Relaxed structures from a DFT study of the reaction O-H* + Ti(OiPr)4 → O-Ti(OiPr)3* + iPrOH (first ligand exchange) on hydroxylated monoclinic ZrO2(001), with 7.5 bridging OH per nm²

They can include metastable forms and reference structures, such as a clean host or a free molecule. Learned potentials proposed many of the starting structures, and made any amorphous part.

A slab (C12H44O76TiZr32), relaxed in r2SCAN+rVV10 with the first 36 atoms held:
165
Lattice="10.2553 0 0 0 10.4642 0 0 0 30" pbc="T T F"
H 3.344 1.965 6.001
H 8.471 1.965 6.001
H 3.344 7.197 6
H 8.47 7.197 6.002
O 3.894 1.322 6.456
O 9.021 1.323 6.457
O 3.893 6.554 6.456
O 9.021 6.554 6.457
H 0.603 0.282 6.557
H 5.73 0.278 6.562
H 0.602 5.511 6.561
H 5.73 5.51 6.561
O 4.349 3.903 6.783
O 9.478 3.904 6.783
O 4.349 9.136 6.783
O 9.477 9.136 6.783
O 1.222 0.825 7.076
O 6.349 0.824 7.077
O 1.222 6.057 7.077
O 6.349 6.056 7.077
Zr 3.026 5.014 7.702
Zr 8.153 5.014 7.702
Zr 3.026 10.246 7.702
Zr 8.154 10.246 7.702
Zr 5.121 2.435 7.93
Zr 10.249 2.435 7.93
Zr 5.122 7.667 7.93
Zr 10.249 7.667 7.93
O 1.74 3.493 8.247
O 6.868 3.492 8.246
O 1.74 8.725 8.247
O 6.868 8.724 8.246
O 3.649 1.244 9.036
O 8.777 1.244 9.037
O 3.649 6.476 9.036
O 8.777 6.476 9.037
O 4.075 3.925 9.334
O 9.195 3.927 9.341
O 4.073 9.158 9.33
O 9.195 9.156 9.339
O 5.984 1.647 9.848
O 0.855 1.649 9.853
O 0.851 6.884 9.854
O 5.988 6.876 9.852
Zr 2.499 2.803 10.236
Zr 7.62 2.807 10.243
Zr 2.5 8.03 10.23
Zr 7.625 8.033 10.245
Zr 4.758 0.222 10.669
Zr 9.882 0.222 10.675
Zr 4.772 5.446 10.68
Zr 9.884 5.456 10.678
O 1.329 4.311 10.962
O 6.453 4.289 11.005
O 1.317 9.523 10.972
O 6.448 9.527 10.982
O 3.191 1.337 11.622
O 8.306 1.342 11.632
O 3.191 6.565 11.626
O 8.307 6.571 11.651
O 3.671 3.875 11.909
O 8.793 3.885 11.93
O 3.659 9.103 11.898
O 8.783 9.108 11.93
O 0.377 0.892 12.571
O 5.528 0.915 12.57
O 0.384 6.13 12.586
O 5.525 6.136 12.586
Zr 2.087 4.979 12.865
Zr 7.248 5.006 12.913
Zr 2.084 10.22 12.851
Zr 7.226 10.229 12.868
Zr 4.365 2.433 13.3
Zr 9.469 2.428 13.308
Zr 4.32 7.639 13.285
Zr 9.468 7.641 13.334
O 0.939 3.451 13.586
O 6.014 8.756 13.646
O 6.053 3.532 13.681
O 0.876 8.773 13.661
O 2.777 1.291 14.2
O 7.897 1.291 14.231
O 2.745 6.52 14.21
O 7.879 6.534 14.292
O 3.231 3.978 14.478
O 8.402 3.992 14.542
O 3.207 9.209 14.464
O 8.334 9.216 14.527
O 5.061 1.801 15.322
O 10.192 1.762 15.327
O 5.029 7.02 15.308
O 10.173 7.06 15.321
Zr 1.733 2.743 15.556
Zr 6.864 2.776 15.6
Zr 1.708 8.025 15.6
Zr 6.768 8.052 15.564
Zr 3.799 0.224 15.811
Zr 3.78 5.443 15.845
Zr 8.943 0.205 15.857
Zr 8.991 5.476 15.983
O 0.615 4.486 16.11
O 5.665 9.754 16.289
O 5.589 4.416 16.398
O 0.552 9.702 16.397
H 6.293 0.007 16.574
H 1.18 5.083 16.639
H 6.214 5.091 16.737
O 7.499 1.195 16.772
O 2.449 1.283 16.774
O 2.441 6.545 16.768
O 7.359 6.492 16.807
H 1.173 10.337 16.813
O 8.077 3.822 17.014
O 3.032 9.099 17.038
O 2.924 3.868 17.062
O 8.089 9.01 17.093
H 3.665 8.445 17.358
H 3.486 3.226 17.506
H 7.598 9.403 17.824
H 7.839 3.987 17.941
O 9.471 6.003 18.07
H 1.186 5.465 18.306
H 10.079 3.362 18.39
H 5.895 3.004 18.709
Ti 7.672 6.855 18.702
O 5.943 7.63 18.707
H 4.556 10.056 18.747
C 0.264 5.432 18.89
H 10.132 9.61 18.968
H 3.303 7.84 19.225
H 6.257 10.231 19.231
C 10.234 3.987 19.271
H 8.727 0.17 19.354
O 7.198 5.227 19.42
H 5.157 5.209 19.543
C 5.284 9.83 19.528
C 5.925 3.222 19.779
H 0.836 3.592 19.822
H 0.756 7.304 19.828
C 5.346 8.331 19.798
C 9.548 10.046 19.781
H 9.349 3.922 19.907
C 6.016 4.722 20.025
O 8.329 7.961 19.975
C 0.536 6.276 20.117
C 3.96 7.774 20.094
H 6.785 2.705 20.213
H 5.014 2.821 20.232
H 10.187 0.266 20.343
H 4.014 6.729 20.399
H 4.975 10.356 20.435
H 1.412 5.875 20.631
H 5.975 8.18 20.685
C 9.015 8.956 20.7
H 9.946 6.267 20.808
H 3.494 8.34 20.906
H 9.872 8.467 21.18
H 7.286 10.073 21.378
C 6.026 5.052 21.508
H 6.119 6.128 21.662
C 8.126 9.518 21.799
H 6.875 4.562 21.99
H 5.107 4.71 21.989
H 7.737 8.714 22.426
H 8.703 10.198 22.429

A slab (C12H44O76TiZr32), relaxed in r2SCAN+rVV10 with the first 36 atoms held:
165
Lattice="10.2553 0 0 0 10.4642 0 0 0 30" pbc="T T F"
H 3.344 1.965 6.001
H 8.471 1.965 6.001
H 3.344 7.197 6
H 8.47 7.197 6.002
O 3.894 1.322 6.456
O 9.021 1.323 6.457
O 3.893 6.554 6.456
O 9.021 6.554 6.457
H 0.603 0.282 6.557
H 5.73 0.278 6.562
H 0.602 5.511 6.561
H 5.73 5.51 6.561
O 4.349 3.903 6.783
O 9.478 3.904 6.783
O 4.349 9.136 6.783
O 9.477 9.136 6.783
O 1.222 0.825 7.076
O 6.349 0.824 7.077
O 1.222 6.057 7.077
O 6.349 6.056 7.077
Zr 3.026 5.014 7.702
Zr 8.153 5.014 7.702
Zr 3.026 10.246 7.702
Zr 8.154 10.246 7.702
Zr 5.121 2.435 7.93
Zr 10.249 2.435 7.93
Zr 5.122 7.667 7.93
Zr 10.249 7.667 7.93
O 1.74 3.493 8.247
O 6.868 3.492 8.246
O 1.74 8.725 8.247
O 6.868 8.724 8.246
O 3.649 1.244 9.036
O 8.777 1.244 9.037
O 3.649 6.476 9.036
O 8.777 6.476 9.037
O 4.077 3.926 9.333
O 9.195 3.929 9.341
O 4.072 9.157 9.332
O 9.195 9.155 9.334
O 5.988 1.639 9.843
O 5.992 6.869 9.847
O 0.853 1.655 9.858
O 0.846 6.891 9.861
Zr 2.498 2.806 10.236
Zr 7.62 2.806 10.241
Zr 2.501 8.028 10.233
Zr 7.628 8.03 10.242
Zr 4.755 0.222 10.668
Zr 9.886 0.218 10.672
Zr 4.771 5.449 10.68
Zr 9.883 5.455 10.682
O 1.335 4.326 10.951
O 6.45 4.287 11.01
O 1.326 9.529 10.968
O 6.435 9.507 10.991
O 3.186 1.334 11.622
O 8.31 1.341 11.624
O 3.192 6.565 11.628
O 8.302 6.57 11.664
O 3.671 3.874 11.903
O 8.791 3.885 11.923
O 3.661 9.102 11.91
O 8.784 9.101 11.909
O 0.369 0.873 12.577
O 5.532 0.926 12.552
O 0.375 6.121 12.598
O 5.534 6.155 12.586
Zr 2.092 4.983 12.862
Zr 7.243 5.003 12.913
Zr 2.084 10.217 12.856
Zr 7.225 10.232 12.854
Zr 4.358 2.424 13.293
Zr 9.478 2.431 13.298
Zr 4.329 7.646 13.305
Zr 9.459 7.644 13.337
O 0.963 3.427 13.548
O 6.041 3.538 13.677
O 0.877 8.757 13.651
O 5.987 8.798 13.702
O 2.779 1.28 14.202
O 7.894 1.306 14.213
O 2.755 6.521 14.211
O 7.861 6.535 14.332
O 3.243 3.974 14.47
O 8.405 4.002 14.524
O 3.2 9.203 14.487
O 8.322 9.237 14.465
O 5.069 1.76 15.303
O 10.194 1.79 15.32
O 5.062 6.995 15.332
O 10.149 7.071 15.333
Zr 1.745 2.739 15.538
Zr 6.855 2.758 15.585
Zr 1.681 8.036 15.601
Zr 6.814 8.048 15.574
Zr 3.806 0.208 15.834
Zr 8.926 0.224 15.833
Zr 3.778 5.445 15.836
O 0.656 4.533 16.013
Zr 9.004 5.445 15.983
O 5.578 4.392 16.413
O 0.527 9.727 16.374
O 5.628 9.674 16.421
H 1.198 5.133 16.566
O 7.496 1.211 16.759
O 2.483 1.31 16.772
H 6.208 5.055 16.76
O 2.44 6.559 16.763
H 1.149 10.326 16.83
H 6.28 10.336 16.758
O 7.38 6.488 16.939
O 8.148 9.028 16.94
O 8.086 3.787 16.976
O 2.917 3.883 17.057
O 2.916 9.139 17.061
H 3.48 3.228 17.48
H 3.461 8.466 17.476
H 8.42 8.739 17.836
H 7.952 3.831 17.938
H 4.688 7.607 18.049
H 0.044 3.168 18.057
O 9.543 5.765 18.068
H 1.276 5.383 18.377
Ti 7.76 6.467 18.818
C 0.329 5.167 18.879
C 0.183 3.656 19.021
H 8.91 0.202 19.09
C 4.839 7.571 19.143
H 6.704 2.326 19.184
H 5.514 9.623 19.211
H 3.784 5.682 19.295
O 6.115 7.029 19.316
O 8.645 7.983 19.431
H 1.093 3.258 19.475
O 7.563 4.784 19.585
H 2.786 7.103 19.574
H 3.789 9.417 19.561
H 9.589 3.405 19.657
C 3.773 6.675 19.749
C 4.781 8.984 19.706
H 5.552 4.468 19.829
H 0.066 9.912 19.869
C 9.28 10.211 20.013
C 6.652 2.667 20.222
C 0.394 5.823 20.247
H 0.534 6.898 20.156
C 6.498 4.178 20.306
C 8.44 9.001 20.4
H 7.378 9.279 20.387
H 5.807 2.17 20.704
H 7.569 2.352 20.727
H 9.24 0.508 20.795
H 1.234 5.401 20.802
H 9.738 5.634 20.821
H 3.935 6.576 20.825
H 4.998 8.957 20.777
C 6.499 4.674 21.741
H 6.367 5.757 21.766
C 8.789 8.485 21.786
H 9.852 8.248 21.855
H 8.219 7.581 22.012
H 7.449 4.423 22.221
H 5.69 4.214 22.313
H 8.552 9.238 22.54

A slab (C12H44O76TiZr32), relaxed in r2SCAN+rVV10 with the first 36 atoms held:
165
Lattice="10.2553 0 0 0 10.4642 0 0 0 30" pbc="T T F"
H 3.344 1.965 6.001
H 8.471 1.965 6.001
H 3.344 7.197 6
H 8.47 7.197 6.002
O 3.894 1.322 6.456
O 9.021 1.323 6.457
O 3.893 6.554 6.456
O 9.021 6.554 6.457
H 0.603 0.282 6.557
H 5.73 0.278 6.562
H 0.602 5.511 6.561
H 5.73 5.51 6.561
O 4.349 3.903 6.783
O 9.478 3.904 6.783
O 4.349 9.136 6.783
O 9.477 9.136 6.783
O 1.222 0.825 7.076
O 6.349 0.824 7.077
O 1.222 6.057 7.077
O 6.349 6.056 7.077
Zr 3.026 5.014 7.702
Zr 8.153 5.014 7.702
Zr 3.026 10.246 7.702
Zr 8.154 10.246 7.702
Zr 5.121 2.435 7.93
Zr 10.249 2.435 7.93
Zr 5.122 7.667 7.93
Zr 10.249 7.667 7.93
O 1.74 3.493 8.247
O 6.868 3.492 8.246
O 1.74 8.725 8.247
O 6.868 8.724 8.246
O 3.649 1.244 9.036
O 8.777 1.244 9.037
O 3.649 6.476 9.036
O 8.777 6.476 9.037
O 4.077 3.926 9.334
O 9.194 3.928 9.342
O 4.071 9.157 9.332
O 9.196 9.155 9.332
O 5.987 1.64 9.844
O 5.991 6.87 9.849
O 0.855 1.652 9.854
O 0.848 6.887 9.858
Zr 2.499 2.806 10.236
Zr 7.619 2.807 10.242
Zr 2.5 8.028 10.233
Zr 7.629 8.03 10.241
Zr 4.753 0.222 10.668
Zr 9.886 0.218 10.67
Zr 4.772 5.449 10.681
Zr 9.882 5.456 10.683
O 1.33 4.319 10.956
O 6.452 4.29 11.009
O 1.322 9.524 10.974
O 6.435 9.508 10.988
O 3.185 1.335 11.623
O 8.31 1.34 11.622
O 3.193 6.565 11.627
O 8.301 6.568 11.665
O 3.671 3.874 11.905
O 8.791 3.885 11.927
O 3.657 9.103 11.911
O 8.785 9.099 11.904
O 0.372 0.882 12.574
O 5.531 0.924 12.55
O 0.38 6.127 12.594
O 5.531 6.152 12.591
Zr 7.229 10.236 12.846
Zr 2.091 4.983 12.861
Zr 7.244 5.003 12.919
Zr 2.082 10.218 12.861
Zr 4.36 2.422 13.294
Zr 9.48 2.434 13.3
Zr 4.321 7.644 13.302
Zr 9.46 7.643 13.339
O 0.957 3.441 13.568
O 6.05 3.526 13.67
O 0.869 8.768 13.666
O 5.978 8.803 13.696
O 2.782 1.282 14.205
O 7.901 1.305 14.21
O 2.749 6.52 14.209
O 7.861 6.538 14.333
O 8.318 9.239 14.447
O 3.24 3.973 14.473
O 8.407 4.004 14.536
O 3.195 9.204 14.488
O 5.077 1.753 15.304
O 10.204 1.778 15.317
O 5.04 7.007 15.332
O 10.155 7.062 15.338
Zr 1.744 2.737 15.546
Zr 6.864 2.746 15.583
Zr 1.687 8.032 15.614
Zr 6.795 8.06 15.556
Zr 3.815 0.202 15.837
Zr 8.944 0.208 15.824
Zr 3.774 5.44 15.835
Zr 8.993 5.453 16.003
O 0.629 4.511 16.068
O 5.573 4.386 16.376
O 0.558 9.723 16.403
O 5.644 9.683 16.431
H 1.19 5.121 16.593
H 6.197 5.057 16.72
O 7.524 1.197 16.754
O 2.478 1.289 16.775
O 2.41 6.531 16.755
H 1.18 10.349 16.828
H 6.3 10.343 16.766
O 7.313 6.479 16.911
O 8.175 8.997 16.901
O 8.067 3.79 16.986
O 2.914 3.872 17.06
O 3.002 9.093 17.072
H 3.624 8.439 17.406
H 3.469 3.214 17.49
H 8.431 8.704 17.804
H 7.911 3.837 17.943
H 0.022 3.234 18.117
O 9.447 5.811 18.099
H 1.181 5.474 18.462
H 5.502 3.248 18.774
Ti 7.599 6.513 18.778
C 0.223 5.243 18.939
H 3.245 6.883 18.89
H 9.302 0.094 19.006
C 0.108 3.728 19.083
O 5.971 7.111 19.315
H 6.816 2.255 19.422
O 8.522 8.028 19.371
H 4.326 9.19 19.396
H 1.007 3.353 19.577
O 7.433 4.845 19.578
H 3.977 5.432 19.579
C 6.002 2.934 19.694
H 9.494 3.459 19.685
C 3.703 6.468 19.789
H 7.228 9.538 19.859
C 9.26 10.203 20.037
H 0.418 6.972 20.233
C 4.907 7.283 20.229
C 8.191 9.131 20.2
H 5.286 2.387 20.312
C 0.227 5.902 20.31
H 10.242 9.805 20.305
C 6.541 4.151 20.433
C 4.551 8.756 20.372
H 2.948 6.472 20.576
H 9.04 0.597 20.675
H 5.703 4.811 20.684
H 9.527 5.751 20.817
H 5.367 9.32 20.824
H 1.003 5.439 20.922
H 3.666 8.865 21.003
H 5.248 6.91 21.207
H 8.098 3.105 21.504
C 8.067 8.672 21.643
C 7.259 3.77 21.718
H 7.322 7.878 21.73
H 9.026 8.285 21.995
H 7.646 4.659 22.22
H 7.766 9.498 22.29
H 6.577 3.257 22.399

A slab (C12H44O76TiZr32), relaxed in r2SCAN+rVV10 with the first 36 atoms held:
165
Lattice="10.2553 0 0 0 10.4642 0 0 0 30" pbc="T T F"
H 3.344 1.965 6.001
H 8.471 1.965 6.001
H 3.344 7.197 6
H 8.47 7.197 6.002
O 3.894 1.322 6.456
O 9.021 1.323 6.457
O 3.894 6.554 6.456
O 9.021 6.554 6.456
H 0.603 0.282 6.557
H 5.73 0.278 6.562
H 0.602 5.511 6.561
H 5.73 5.51 6.561
O 4.349 3.903 6.783
O 9.478 3.904 6.783
O 4.349 9.136 6.783
O 9.477 9.136 6.783
O 1.222 0.825 7.076
O 6.349 0.824 7.078
O 1.222 6.057 7.077
O 6.349 6.056 7.077
Zr 3.026 5.014 7.702
Zr 8.153 5.014 7.702
Zr 3.026 10.246 7.702
Zr 8.154 10.246 7.702
Zr 5.121 2.435 7.93
Zr 10.249 2.435 7.93
Zr 5.122 7.667 7.93
Zr 10.249 7.667 7.93
O 1.74 3.493 8.247
O 6.868 3.492 8.246
O 1.74 8.725 8.247
O 6.868 8.724 8.246
O 3.649 1.244 9.036
O 8.777 1.244 9.037
O 3.649 6.476 9.036
O 8.777 6.476 9.036
O 4.077 3.926 9.332
O 9.194 3.929 9.341
O 4.072 9.156 9.332
O 9.195 9.155 9.334
O 5.987 1.639 9.845
O 5.991 6.869 9.848
O 0.853 1.655 9.858
O 0.845 6.891 9.862
Zr 2.498 2.806 10.235
Zr 7.62 2.806 10.242
Zr 2.501 8.027 10.234
Zr 7.628 8.03 10.242
Zr 4.754 0.221 10.668
Zr 9.886 0.217 10.672
Zr 4.771 5.449 10.68
Zr 9.882 5.455 10.682
O 1.335 4.326 10.951
O 6.451 4.289 11.009
O 1.325 9.527 10.97
O 6.434 9.506 10.992
O 3.185 1.334 11.622
O 8.309 1.339 11.623
O 3.192 6.564 11.627
O 8.301 6.569 11.664
O 3.671 3.873 11.901
O 8.791 3.883 11.923
O 3.66 9.101 11.91
O 8.783 9.099 11.909
O 0.368 0.872 12.577
O 5.53 0.922 12.553
O 0.375 6.12 12.6
O 5.532 6.153 12.589
Zr 2.092 4.984 12.86
Zr 7.242 5.002 12.914
Zr 2.084 10.216 12.857
Zr 7.226 10.232 12.854
Zr 4.358 2.423 13.291
Zr 9.478 2.43 13.297
Zr 4.328 7.647 13.305
Zr 9.458 7.644 13.338
O 0.964 3.425 13.546
O 6.045 3.531 13.671
O 0.875 8.758 13.655
O 5.985 8.8 13.706
O 2.781 1.281 14.201
O 7.894 1.305 14.212
O 2.754 6.522 14.21
O 7.86 6.535 14.333
O 3.243 3.975 14.467
O 8.406 4.002 14.526
O 3.199 9.204 14.486
O 8.32 9.236 14.464
O 5.07 1.759 15.306
O 10.195 1.789 15.318
O 5.057 7 15.338
O 10.147 7.072 15.337
Zr 1.745 2.738 15.535
Zr 6.857 2.752 15.584
Zr 1.681 8.036 15.605
Zr 6.812 8.048 15.576
Zr 3.808 0.206 15.835
Zr 8.929 0.22 15.833
Zr 3.778 5.443 15.833
O 0.656 4.533 16.013
Zr 9.005 5.444 15.982
O 5.584 4.402 16.389
O 0.53 9.726 16.384
O 5.628 9.671 16.435
H 1.204 5.149 16.544
H 6.213 5.066 16.738
O 7.502 1.209 16.758
O 2.476 1.304 16.77
O 2.428 6.548 16.759
H 1.155 10.335 16.824
H 6.281 10.331 16.773
O 7.377 6.481 16.939
O 8.151 9.027 16.94
O 8.086 3.784 16.978
O 2.921 3.875 17.051
O 2.928 9.131 17.059
H 3.47 3.212 17.48
H 3.493 8.474 17.473
H 8.449 8.72 17.822
H 7.959 3.8 17.94
H 0.052 3.177 18.049
O 9.545 5.767 18.07
H 4.656 7.509 18.07
H 1.277 5.388 18.38
H 5.512 3.404 18.839
Ti 7.769 6.464 18.817
C 0.331 5.17 18.883
C 0.191 3.658 19.017
H 9.357 0.079 19.156
C 4.811 7.46 19.163
H 4 5.456 19.304
O 6.133 7.039 19.329
H 5.256 9.572 19.274
O 8.66 7.991 19.407
H 6.727 2.289 19.484
H 1.105 3.26 19.464
H 2.814 6.748 19.486
O 7.593 4.807 19.632
H 9.6 3.397 19.654
C 3.833 6.448 19.731
H 3.58 9.167 19.675
C 5.983 3.044 19.757
C 4.617 8.841 19.772
H 7.335 9.422 20.036
H 0.537 6.898 20.174
C 9.353 10.143 20.172
C 0.393 5.821 20.256
C 8.324 9.031 20.313
H 5.22 2.57 20.379
H 0.097 9.763 20.395
C 6.643 4.2 20.494
H 5.882 4.948 20.748
H 1.23 5.392 20.811
H 9.736 5.631 20.825
H 3.937 6.389 20.817
H 4.879 8.805 20.832
H 9.127 0.5 20.855
H 8.106 3.005 21.538
C 8.258 8.483 21.728
C 7.336 3.745 21.767
H 7.524 7.675 21.786
H 9.233 8.093 22.028
H 7.81 4.59 22.27
H 7.964 9.264 22.432
H 6.618 3.294 22.455

A slab (C9H36O75TiZr32), relaxed in r2SCAN+rVV10 with the first 36 atoms held:
153
Lattice="10.2553 0 0 0 10.4642 0 0 0 30" pbc="T T F"
H 3.344 1.965 6.001
H 8.471 1.965 6.001
H 3.344 7.197 6
H 8.47 7.197 6.002
O 3.894 1.322 6.456
O 9.021 1.323 6.457
O 3.893 6.554 6.456
O 9.021 6.554 6.457
H 0.603 0.282 6.557
H 5.73 0.278 6.562
H 0.602 5.511 6.561
H 5.73 5.51 6.561
O 4.349 3.903 6.783
O 9.478 3.904 6.783
O 4.349 9.136 6.783
O 9.477 9.136 6.783
O 1.222 0.825 7.076
O 6.349 0.824 7.077
O 1.222 6.057 7.077
O 6.349 6.056 7.077
Zr 3.026 5.014 7.702
Zr 8.153 5.014 7.702
Zr 3.026 10.246 7.702
Zr 8.154 10.246 7.702
Zr 5.121 2.435 7.93
Zr 10.249 2.435 7.93
Zr 5.122 7.667 7.93
Zr 10.249 7.667 7.93
O 1.74 3.493 8.247
O 6.868 3.492 8.246
O 1.74 8.725 8.247
O 6.868 8.724 8.246
O 3.649 1.244 9.036
O 8.777 1.244 9.037
O 3.649 6.476 9.036
O 8.777 6.476 9.037
O 4.073 3.925 9.342
O 9.194 3.925 9.342
O 4.07 9.157 9.334
O 9.196 9.155 9.336
O 0.859 1.644 9.846
O 5.988 1.64 9.842
O 0.857 6.876 9.846
O 5.989 6.87 9.85
Zr 2.498 2.801 10.24
Zr 7.618 2.807 10.245
Zr 2.497 8.03 10.235
Zr 7.625 8.033 10.24
Zr 4.757 0.225 10.67
Zr 9.885 0.223 10.673
Zr 4.769 5.451 10.686
Zr 9.886 5.456 10.674
O 1.325 4.299 10.977
O 6.444 4.282 11.013
O 1.313 9.516 10.983
O 6.436 9.512 10.992
O 3.19 1.337 11.622
O 8.31 1.343 11.63
O 3.191 6.57 11.63
O 8.316 6.569 11.634
O 3.665 3.877 11.931
O 8.79 3.885 11.934
O 3.657 9.113 11.911
O 8.782 9.111 11.915
O 0.388 0.912 12.56
O 5.533 0.929 12.559
O 0.403 6.147 12.568
O 5.527 6.152 12.591
Zr 2.087 4.983 12.869
Zr 7.242 5.001 12.918
Zr 2.087 10.23 12.865
Zr 7.217 10.221 12.873
Zr 4.367 2.42 13.315
Zr 9.457 2.419 13.305
Zr 9.464 7.644 13.31
Zr 4.336 7.663 13.296
O 0.919 3.485 13.619
O 6.024 3.556 13.707
O 0.881 8.781 13.681
O 5.99 8.786 13.685
O 2.789 1.283 14.207
O 7.884 1.296 14.226
O 2.759 6.524 14.225
O 7.903 6.538 14.241
O 3.232 3.97 14.523
O 3.203 9.209 14.493
O 8.33 9.215 14.489
O 8.376 3.991 14.55
O 10.211 1.712 15.287
O 5.092 1.758 15.33
O 5.02 7.02 15.338
O 10.187 7.038 15.294
Zr 1.672 2.771 15.567
Zr 6.874 2.789 15.629
Zr 1.697 8.006 15.58
Zr 6.837 7.994 15.605
Zr 3.813 0.22 15.843
Zr 8.921 0.203 15.848
Zr 3.827 5.445 15.815
Zr 9.001 5.473 16
O 0.596 4.395 16.252
O 5.618 4.434 16.419
O 0.524 9.656 16.405
O 5.635 9.654 16.442
O 2.486 1.324 16.78
O 7.573 1.273 16.786
H 6.253 5.094 16.79
O 2.365 6.43 16.789
O 7.426 6.479 16.754
H 1.152 10.264 16.84
H 6.263 10.27 16.87
O 8.09 3.851 17.122
O 2.962 9.069 17.058
O 8.119 9.069 17.06
O 2.928 3.923 17.15
H 8.744 8.448 17.446
H 3.579 8.464 17.477
H 8.675 3.262 17.61
H 3.404 3.259 17.66
Ti 1.31 4.995 18.003
O 9.951 6.068 17.998
H 4.105 6.365 18.451
H 0.362 0.886 18.557
O 0.669 3.517 18.839
H 8.306 6.984 18.756
H 0.065 8.538 18.845
C 9.278 6.652 19.134
H 9.117 1.618 19.182
H 2.597 1.685 19.324
O 2.423 5.603 19.336
C 10.144 1.341 19.432
C 3.708 6.151 19.465
H 4.707 4.232 19.559
C 10.08 7.835 19.647
H 2.978 8.173 19.698
H 8.508 4.752 19.805
C 0.706 2.549 19.863
C 4.651 5.161 20.13
H 0.763 7.491 20.086
H 10.112 0.59 20.224
C 2.142 2.174 20.189
H 5.659 5.578 20.187
C 9.035 5.615 20.215
C 3.636 7.473 20.214
H 4.63 7.921 20.293
H 9.51 8.368 20.411
H 2.714 3.064 20.451
H 9.978 5.281 20.653
H 0.239 2.998 20.753
H 2.172 1.48 21.032
H 8.425 6.053 21.009
H 4.307 4.93 21.141
H 3.247 7.308 21.221

A slab (C9H36O75TiZr32), relaxed in r2SCAN+rVV10 with the first 36 atoms held:
153
Lattice="10.2553 0 0 0 10.4642 0 0 0 30" pbc="T T F"
H 3.344 1.965 6.001
H 8.471 1.965 6.001
H 3.344 7.197 6
H 8.47 7.197 6.002
O 3.894 1.322 6.456
O 9.021 1.323 6.457
O 3.893 6.554 6.456
O 9.021 6.554 6.457
H 0.603 0.282 6.557
H 5.73 0.278 6.562
H 0.602 5.511 6.561
H 5.73 5.51 6.561
O 4.349 3.903 6.783
O 9.478 3.904 6.783
O 4.349 9.136 6.783
O 9.477 9.136 6.783
O 1.222 0.825 7.076
O 6.349 0.824 7.077
O 1.222 6.057 7.077
O 6.349 6.056 7.077
Zr 3.026 5.014 7.702
Zr 8.153 5.014 7.702
Zr 3.026 10.246 7.702
Zr 8.154 10.246 7.702
Zr 5.121 2.435 7.93
Zr 10.249 2.435 7.93
Zr 5.122 7.667 7.93
Zr 10.249 7.667 7.93
O 1.74 3.493 8.247
O 6.868 3.492 8.246
O 1.74 8.725 8.247
O 6.868 8.724 8.246
O 3.649 1.244 9.036
O 8.777 1.244 9.037
O 3.649 6.476 9.036
O 8.777 6.476 9.037
O 4.073 3.925 9.342
O 9.195 3.926 9.341
O 4.07 9.157 9.334
O 9.197 9.155 9.335
O 0.859 1.645 9.847
O 5.987 1.642 9.843
O 0.856 6.877 9.847
O 5.987 6.872 9.851
Zr 2.498 2.801 10.24
Zr 7.618 2.807 10.243
Zr 2.497 8.03 10.235
Zr 7.626 8.032 10.24
Zr 4.757 0.224 10.67
Zr 9.885 0.222 10.672
Zr 4.768 5.451 10.687
Zr 9.886 5.456 10.674
O 1.327 4.301 10.976
O 6.446 4.286 11.008
O 1.313 9.516 10.983
O 6.437 9.513 10.99
O 3.189 1.337 11.622
O 8.309 1.342 11.629
O 3.189 6.57 11.633
O 8.316 6.568 11.632
O 3.666 3.878 11.931
O 8.792 3.884 11.929
O 3.657 9.112 11.912
O 8.783 9.11 11.913
O 0.386 0.907 12.561
O 5.531 0.925 12.56
O 0.401 6.144 12.572
O 5.525 6.149 12.593
Zr 2.088 4.982 12.871
Zr 7.243 5.001 12.913
Zr 2.088 10.23 12.866
Zr 7.218 10.22 12.87
Zr 4.366 2.42 13.315
Zr 9.458 2.419 13.302
Zr 9.467 7.647 13.31
Zr 4.334 7.661 13.298
O 0.924 3.477 13.612
O 6.029 3.547 13.695
O 0.884 8.782 13.683
O 5.991 8.782 13.68
O 2.788 1.283 14.208
O 7.886 1.295 14.224
O 2.754 6.523 14.233
O 7.907 6.538 14.237
O 3.233 3.969 14.526
O 8.377 3.991 14.54
O 3.204 9.209 14.496
O 8.329 9.217 14.485
O 10.209 1.717 15.288
O 5.094 1.757 15.327
O 5.016 7.023 15.339
O 10.184 7.052 15.302
Zr 1.668 2.774 15.568
Zr 6.878 2.786 15.621
Zr 1.7 8.009 15.589
Zr 6.836 7.996 15.6
Zr 3.814 0.223 15.842
Zr 8.923 0.202 15.846
Zr 3.825 5.446 15.819
Zr 8.997 5.475 15.988
O 0.603 4.42 16.223
O 5.626 4.433 16.393
O 0.528 9.665 16.411
O 5.636 9.655 16.439
O 7.417 6.475 16.745
O 2.489 1.331 16.779
O 7.576 1.269 16.785
H 6.258 5.097 16.764
O 2.383 6.446 16.811
H 1.153 10.281 16.839
H 6.265 10.273 16.863
O 8.096 3.847 17.109
O 2.965 9.081 17.067
O 8.12 9.064 17.055
O 2.933 3.936 17.161
H 8.744 8.439 17.435
H 3.592 8.468 17.461
H 8.682 3.262 17.603
H 3.397 3.26 17.666
Ti 1.299 4.986 17.993
O 9.928 6.044 17.987
H 4.617 6.419 18.257
H 0.444 0.78 18.721
O 0.683 3.441 18.749
H 8.27 6.943 18.733
H 0.037 8.511 18.821
C 9.245 6.626 19.117
H 9.22 1.553 19.341
H 2.69 1.694 19.262
C 4.578 6.213 19.331
O 2.232 5.642 19.408
H 4.837 5.163 19.49
C 0.005 1.31 19.571
H 2.92 7.548 19.604
C 10.02 7.829 19.63
H 8.486 4.724 19.79
H 5.346 6.834 19.796
C 0.816 2.566 19.85
C 3.204 6.528 19.907
C 2.28 2.246 20.112
H 0.682 7.509 20.123
C 9.012 5.588 20.199
H 2.847 3.166 20.264
H 9.411 8.381 20.35
H 0.02 0.636 20.43
H 9.961 5.258 20.628
H 0.397 3.077 20.731
H 2.38 1.626 21.006
H 8.405 6.021 20.998
C 3.209 6.444 21.427
H 3.51 5.443 21.744
H 2.212 6.643 21.823
H 3.904 7.169 21.853
